Relaxed crystal structures

YAlO3 (Pnma), relaxed in LDA:
{"group": "Pnma", "cell": {"a": 5.275, "b": 7.292, "c": 5.116}, "sites": [["Y", "4c", 0.0551, 0.25, 0.987], ["Al", "4b", 0, 0, 0.5], ["O", "4c", 0.4781, 0.25, 0.0855], ["O", "8d", 0.2942, 0.0451, 0.7053]]}

Y2Si2O7 (C2/m), relaxed in LDA:
{"group": "C2/m", "cell": {"a": 6.801, "b": 8.871, "c": 4.695, "beta": 101.65}, "sites": [["Y", "4g", 0, 0.3056, 0], ["Si", "4i", 0.2203, 0, 0.4134], ["O", "2c", 0, 0, 0.5], ["O", "4i", 0.3831, 0, 0.7166], ["O", "8j", 0.2375, 0.1506, 0.2219]]}

YAl(BO3)2 (R-3), relaxed in LDA:
{"group": "R-3", "cell": {"a": 4.662, "c": 15.017}, "sites": [["Y", "3a", 0, 0, 0], ["Al", "3b", 0, 0, 0.5], ["B", "6c", 0, 0, 0.2377], ["O", "18f", 0.2716, -0.0401, 0.2409]]}

LuYAl2O6 (Pmn21), relaxed in LDA:
{"group": "Pmn2_1", "cell": {"a": 7.258, "b": 5.282, "c": 5.073}, "sites": [["Lu", "2a", 0, 0.8135, 0.984], ["Y", "2a", 0, 0.3076, 0.5144], ["Al", "4b", 0.2498, 0.7496, 0.5004], ["O", "2a", 0, 0.2232, 0.0874], ["O", "2a", 0, 0.7253, 0.4027], ["O", "4b", 0.2027, 0.0441, 0.7051], ["O", "4b", 0.2007, 0.5502, 0.802]]}

K2LuYO4 (P2/m), relaxed in LDA:
{"group": "P2/m", "cell": {"a": 5.82, "b": 3.36, "c": 6.342, "beta": 107.82}, "sites": [["Y", "1a", 0, 0, 0], ["Lu", "1e", 0.5, 0.5, 0], ["K", "1f", 0, 0.5, 0.5], ["K", "1g", 0.5, 0, 0.5], ["O", "2m", 0.2753, 0, 0.8127], ["O", "2n", 0.766, 0.5, 0.8121]]}

K2LuYO4 (P2/m), relaxed in r2SCAN:
{"group": "P2/m", "cell": {"a": 5.913, "b": 3.414, "c": 6.494, "beta": 107.68}, "sites": [["Y", "1a", 0, 0, 0], ["Lu", "1e", 0.5, 0.5, 0], ["K", "1f", 0, 0.5, 0.5], ["K", "1g", 0.5, 0, 0.5], ["O", "2m", 0.2759, 0, 0.8151], ["O", "2n", 0.767, 0.5, 0.8146]]}

LaYAl2O6 (P21/m), relaxed in r2SCAN:
{"group": "P2_1/m", "cell": {"a": 5.322, "b": 7.492, "c": 5.308, "beta": 90.63}, "sites": [["Y", "2e", 0.0326, 0.25, 0.995], ["La", "2e", 0.5194, 0.25, 0.5056], ["Al", "2c", 0, 0, 0.5], ["Al", "2b", 0.5, 0, 0], ["O", "2e", 0.4724, 0.25, 0.0541], ["O", "2e", 1.0059, 0.25, 0.4261], ["O", "4f", 0.2719, 0.0281, 0.7282], ["O", "4f", 0.782, 0.0395, 0.7814]]}

LaYAl2O6 (P21/c), relaxed in r2SCAN:
{"group": "P2_1/c", "cell": {"a": 14.992, "b": 5.291, "c": 5.331, "beta": 90.16}, "sites": [["Y", "4e", 0.1226, 0.9923, 0.0495], ["La", "4e", 0.3732, 0.0026, 0.9945], ["Al", "2c", 0, 0.5, 0], ["Al", "4e", 0.2434, 0.4948, 0.0067], ["Al", "2d", 0.5, 0.5, 0], ["O", "4e", 0.1208, 0.0803, 0.4808], ["O", "4e", 0.3712, 0.9565, 0.5044], ["O", "4e", 0.0217, 0.7058, 0.2946], ["O", "4e", 0.2264, 0.7184, 0.286], ["O", "4e", 0.2589, 0.2826, 0.7207], ["O", "4e", 0.4896, 0.2439, 0.7561]]}

LaYAl2O6 (Pmc21), relaxed in r2SCAN:
{"group": "Pmc2_1", "cell": {"a": 22.469, "b": 5.288, "c": 5.334}, "sites": [["Y", "2a", 0, 0.7396, 0.05], ["Y", "4c", 0.1633, 0.7574, 0.9505], ["La", "4c", 0.3305, 0.7473, 0.0079], ["La", "2b", 0.5, 0.752, 1.0045], ["Al", "4c", 0.0812, 0.2485, -0.0007], ["Al", "4c", 0.2437, 0.2552, 0.9942], ["Al", "4c", 0.4148, 0.2489, 0.0031], ["O", "2a", 0, 0.8362, 0.4761], ["O", "4c", 0.162, 0.6698, 0.519], ["O", "4c", 0.329, 0.7925, 0.497], ["O", "2b", 0.5, 0.7148, 0.5019], ["O", "4c", 0.0669, 0.4569, 0.2923], ["O", "4c", 0.0961, 0.0429, 0.7058], ["O", "4c", 0.2541, 0.4667, 0.2809], ["O", "4c", 0.2325, 0.032, 0.7144], ["O", "4c", 0.4086, 0.5034, 0.2491], ["O", "4c", 0.4215, 0.995, 0.7576]]}
